Relaxed structures: Pnnm FeAs2(010) on I4/m CsAgO(110)

6 cells of FeAs2(010) on 2 of CsAgO(110), with [102] along [1-1-1]; the film is strained by +0.4% and −2.6% in the plane and +0.5% along its normal. The learned potential PET-MAD placed the film on the substrate, for up to three pairs of terminations. DFT then relaxed up to 6 Å on each side of the interface, with the rest of the substrate held and the rest of the film rigid, and the same atoms of each slab alone.

The interface (24 Ag, 96 As, 24 Cs, 48 Fe and 24 O atoms), relaxed in r2SCAN+rVV10:
216
Lattice="-3.0746 7.156 0 -9.2237 -7.156 0 0 0 60.48" pbc="T T F"
Cs -9.22 -4.863 7.828
Cs -6.142 -2.274 7.837
Cs -6.145 2.293 7.828
Cs -3.068 4.882 7.837
O -9.217 -2.047 8.212
O -3.068 -2.047 8.212
Ag -9.22 0.006 8.184
Ag -3.071 0.006 8.184
O -9.226 2.062 8.204
O -3.077 2.062 8.204
Ag -9.222 2.072 10.246
Ag -3.072 2.072 10.246
Ag -9.224 -2.052 10.256
Ag -3.075 -2.052 10.256
O -9.224 -2.039 12.306
O -3.075 -2.039 12.306
Ag -9.224 0.007 12.302
Ag -3.075 0.007 12.302
O -9.224 2.054 12.291
O -3.075 2.054 12.291
Cs -9.224 -4.988 12.411
Cs -6.149 -2.159 12.42
Cs -6.149 2.168 12.411
Cs -3.075 4.997 12.42
Cs -9.224 -2.168 15.249
Cs -3.075 -2.168 15.249
Cs -9.224 2.159 15.24
Cs -3.075 2.159 15.24
O -9.224 -5.117 15.354
O -6.149 -2.054 15.369
Ag -6.149 -0.007 15.358
O -6.149 2.039 15.354
O -3.075 5.102 15.369
Ag -3.075 7.149 15.358
Ag -9.224 -5.106 17.401
Ag -6.149 -2.05 17.415
Ag -6.149 2.05 17.401
Ag -3.075 5.106 17.415
O -9.224 -5.102 19.447
O -6.149 2.054 19.447
Ag -9.224 -7.149 19.458
O -6.149 -2.039 19.462
Ag -6.149 0.007 19.458
O -3.075 5.117 19.462
Cs -9.224 -2.159 19.576
Cs -3.075 -2.159 19.576
Cs -9.224 2.168 19.567
Cs -3.075 2.168 19.567
Cs -9.224 -4.997 22.396
Cs -6.149 -2.168 22.405
Cs -6.149 2.159 22.396
Cs -3.075 4.988 22.405
O -9.223 -2.044 22.494
O -3.071 -2.048 22.497
Ag -9.225 -0.004 22.484
Ag -3.074 -0.006 22.482
O -9.226 2.035 22.511
O -3.078 2.036 22.479
Ag -9.231 -2.024 24.542
Ag -3.013 -2.041 24.544
Ag -3.145 2.036 24.526
Ag -9.21 1.982 24.561
O -3.185 2.036 26.545
O -9.219 -2.089 26.567
O -2.978 -2.03 26.567
Ag -3.087 0.003 26.637
O -9.221 2.001 26.59
Cs -9.268 -4.932 26.674
Cs -6.114 -2.308 26.71
Ag -9.212 -0.044 26.705
Cs -3.031 4.889 26.998
Cs -6.182 2.27 27.085
As -9.125 0.108 29.943
As -8.611 -5.911 30.033
As -4.008 -2.303 29.979
As -6.577 -1.095 30.023
As -1.952 2.469 29.996
As -4.528 3.653 30.04
Fe -6.669 -5.032 31.03
Fe -9.24 -3.843 31.033
Fe -2.069 -1.453 31.034
Fe -4.621 -0.262 31.028
Fe -7.198 0.935 31.038
Fe -2.574 4.5 31.042
As -7.258 -2.85 31.705
As -9.818 -1.654 31.685
As -2.646 0.734 31.698
As -5.218 1.918 31.718
As -7.77 3.13 31.701
As -3.162 6.688 31.718
As -9.563 -4.653 33.099
As -4.951 -1.073 33.097
As -7.517 0.12 33.1
As -10.076 1.311 33.094
As -2.903 3.696 33.106
As -5.466 4.891 33.102
Fe -8.957 -6.776 33.904
Fe -4.345 -3.195 33.902
Fe -6.906 -2.004 33.899
Fe -9.469 -0.811 33.895
Fe -2.295 1.575 33.9
Fe -4.858 2.766 33.905
As -6.296 -4.126 34.727
As -8.858 -2.932 34.727
As -11.418 -1.739 34.731
As -1.685 -0.546 34.73
As -4.246 0.645 34.729
As -6.811 1.839 34.731
As -8.602 -5.929 36.064
As -3.991 -2.351 36.064
As -6.553 -1.158 36.064
As -9.115 0.035 36.064
As -1.941 2.42 36.064
As -4.503 3.613 36.064
Fe -6.653 -4.987 36.89
Fe -9.215 -3.794 36.89
Fe -2.041 -1.409 36.89
Fe -4.603 -0.216 36.89
Fe -7.166 0.977 36.89
Fe -2.554 4.555 36.89
As -7.264 -2.855 37.717
As -9.826 -1.663 37.717
As -2.652 0.723 37.717
As -5.215 1.915 37.717
As -7.777 3.108 37.717
As -3.165 6.686 37.717
As -9.568 -4.645 39.054
As -4.956 -1.067 39.054
As -7.518 0.126 39.054
As -10.08 1.319 39.054
As -2.906 3.704 39.054
As -5.468 4.897 39.054
Fe -8.96 -6.775 39.881
Fe -4.348 -3.197 39.881
Fe -6.91 -2.004 39.881
Fe -9.473 -0.812 39.881
Fe -2.299 1.574 39.881
Fe -4.861 2.766 39.881
As -6.298 -4.139 40.707
As -8.86 -2.946 40.707
As -11.422 -1.754 40.707
As -1.686 -0.561 40.707
As -4.248 0.632 40.707
As -6.81 1.824 40.707
As -8.602 -5.929 42.046
As -3.991 -2.351 42.046
As -6.553 -1.158 42.046
As -9.115 0.035 42.046
As -1.941 2.42 42.046
As -4.503 3.613 42.046
Fe -6.653 -4.987 42.872
Fe -9.215 -3.794 42.872
Fe -2.041 -1.409 42.872
Fe -4.603 -0.216 42.872
Fe -7.166 0.977 42.872
Fe -2.554 4.555 42.872
As -7.264 -2.855 43.699
As -9.826 -1.663 43.699
As -2.652 0.723 43.699
As -5.215 1.915 43.699
As -7.777 3.108 43.699
As -3.165 6.686 43.699
As -9.568 -4.645 45.036
As -4.956 -1.067 45.036
As -7.518 0.126 45.036
As -10.08 1.319 45.036
As -2.906 3.704 45.036
As -5.468 4.897 45.036
Fe -8.96 -6.775 45.863
Fe -4.348 -3.197 45.863
Fe -6.91 -2.004 45.863
Fe -9.473 -0.812 45.863
Fe -2.299 1.574 45.863
Fe -4.861 2.766 45.863
As -6.298 -4.139 46.689
As -8.86 -2.946 46.689
As -11.422 -1.754 46.689
As -1.686 -0.561 46.689
As -4.248 0.632 46.689
As -6.81 1.824 46.689
As -8.603 -5.909 48.004
As -3.991 -2.331 48.004
As -6.553 -1.139 48.004
As -9.115 0.054 48.004
As -1.941 2.439 48.004
As -4.503 3.632 48.004
Fe -6.657 -4.99 48.83
Fe -9.22 -3.798 48.83
Fe -2.046 -1.412 48.83
Fe -4.608 -0.22 48.83
Fe -7.17 0.973 48.83
Fe -2.558 4.551 48.83
As -7.266 -2.862 49.627
As -9.828 -1.67 49.627
As -2.654 0.716 49.627
As -5.216 1.908 49.627
As -7.778 3.101 49.627
As -3.167 6.679 49.627
As -9.591 -4.663 51.008
As -4.979 -1.085 51.008
As -7.541 0.107 51.008
As -10.103 1.3 51.008
As -2.929 3.685 51.008
As -5.491 4.878 51.008
Fe -9.001 -6.835 51.703
Fe -4.39 -3.257 51.703
Fe -6.952 -2.065 51.703
Fe -9.514 -0.872 51.703
Fe -2.34 1.513 51.703
Fe -4.902 2.706 51.703
As -6.332 -4.12 52.695
As -8.894 -2.927 52.695
As -11.456 -1.735 52.695
As -1.72 -0.542 52.695
As -4.282 0.651 52.695
As -6.844 1.843 52.695

The strained slab of Pnnm FeAs2(010) alone (96 As and 48 Fe atoms), relaxed in r2SCAN+rVV10:
144
Lattice="-3.0746 7.156 0 -9.2237 -7.156 0 0 0 35.84" pbc="T T F"
As -8.617 -5.888 6.549
As -4.005 -2.31 6.549
As -6.567 -1.117 6.549
As -9.129 0.075 6.55
As -1.955 2.461 6.55
As -4.517 3.653 6.549
Fe -6.67 -5.032 7.577
Fe -9.232 -3.839 7.577
Fe -2.058 -1.454 7.577
Fe -4.62 -0.261 7.577
Fe -7.182 0.931 7.577
Fe -2.57 4.509 7.577
As -7.252 -2.84 8.249
As -9.814 -1.647 8.249
As -2.64 0.738 8.249
As -5.202 1.931 8.249
As -7.764 3.124 8.249
As -3.152 6.702 8.249
As -9.558 -4.647 9.643
As -4.946 -1.069 9.643
As -7.508 0.124 9.643
As -10.071 1.316 9.643
As -2.897 3.702 9.643
As -5.459 4.894 9.643
Fe -8.949 -6.769 10.447
Fe -4.338 -3.191 10.447
Fe -6.9 -1.998 10.447
Fe -9.462 -0.805 10.447
Fe -2.288 1.58 10.447
Fe -4.85 2.773 10.447
As -6.289 -4.119 11.273
As -8.851 -2.927 11.273
As -11.413 -1.734 11.273
As -1.677 -0.541 11.273
As -4.239 0.651 11.273
As -6.801 1.844 11.273
As -8.595 -5.923 12.609
As -3.983 -2.345 12.609
As -6.545 -1.152 12.609
As -9.107 0.041 12.609
As -1.933 2.426 12.609
As -4.495 3.619 12.609
Fe -6.646 -4.981 13.434
Fe -9.208 -3.788 13.434
Fe -2.034 -1.403 13.434
Fe -4.596 -0.21 13.434
Fe -7.158 0.983 13.434
Fe -2.546 4.561 13.434
As -7.257 -2.849 14.262
As -9.819 -1.657 14.262
As -2.645 0.729 14.262
As -5.207 1.921 14.262
As -7.769 3.114 14.262
As -3.157 6.692 14.262
As -9.56 -4.639 15.598
As -4.948 -1.061 15.598
As -7.511 0.132 15.598
As -10.073 1.325 15.598
As -2.899 3.71 15.598
As -5.461 4.903 15.598
Fe -8.953 -6.769 16.426
Fe -4.341 -3.191 16.426
Fe -6.903 -1.998 16.426
Fe -9.465 -0.806 16.426
Fe -2.291 1.58 16.426
Fe -4.853 2.772 16.426
As -6.29 -4.133 17.252
As -8.852 -2.94 17.252
As -11.415 -1.748 17.252
As -1.679 -0.555 17.252
As -4.241 0.638 17.252
As -6.803 1.83 17.252
As -8.595 -5.923 18.591
As -3.983 -2.345 18.591
As -6.545 -1.152 18.591
As -9.107 0.041 18.591
As -1.933 2.426 18.591
As -4.495 3.619 18.591
Fe -6.646 -4.981 19.416
Fe -9.208 -3.788 19.416
Fe -2.034 -1.403 19.416
Fe -4.596 -0.21 19.416
Fe -7.158 0.983 19.416
Fe -2.546 4.561 19.416
As -7.257 -2.849 20.244
As -9.819 -1.657 20.244
As -2.645 0.729 20.244
As -5.207 1.921 20.244
As -7.769 3.114 20.244
As -3.157 6.692 20.244
As -9.56 -4.639 21.58
As -4.948 -1.061 21.58
As -7.511 0.132 21.58
As -10.073 1.325 21.58
As -2.899 3.71 21.58
As -5.461 4.903 21.58
Fe -8.953 -6.769 22.408
Fe -4.341 -3.191 22.408
Fe -6.903 -1.998 22.408
Fe -9.465 -0.806 22.408
Fe -2.291 1.58 22.408
Fe -4.853 2.772 22.408
As -6.29 -4.133 23.234
As -8.852 -2.94 23.234
As -11.415 -1.748 23.234
As -1.679 -0.555 23.234
As -4.241 0.638 23.234
As -6.803 1.83 23.234
As -8.595 -5.903 24.549
As -3.983 -2.325 24.549
As -6.545 -1.133 24.549
As -9.108 0.06 24.549
As -1.934 2.445 24.549
As -4.496 3.638 24.549
Fe -6.65 -4.984 25.374
Fe -9.212 -3.792 25.374
Fe -2.038 -1.406 25.374
Fe -4.6 -0.214 25.374
Fe -7.162 0.979 25.374
Fe -2.55 4.557 25.374
As -7.258 -2.856 26.172
As -9.821 -1.664 26.172
As -2.647 0.722 26.172
As -5.209 1.914 26.172
As -7.771 3.107 26.172
As -3.159 6.685 26.172
As -9.583 -4.657 27.553
As -4.971 -1.079 27.553
As -7.533 0.113 27.553
As -10.096 1.306 27.553
As -2.922 3.691 27.553
As -5.484 4.884 27.553
Fe -8.994 -6.829 28.248
Fe -4.382 -3.251 28.248
Fe -6.944 -2.059 28.248
Fe -9.506 -0.866 28.248
Fe -2.332 1.519 28.248
Fe -4.894 2.712 28.248
As -6.324 -4.114 29.24
As -8.886 -2.921 29.24
As -11.448 -1.729 29.24
As -1.712 -0.536 29.24
As -4.274 0.657 29.24
As -6.837 1.849 29.24
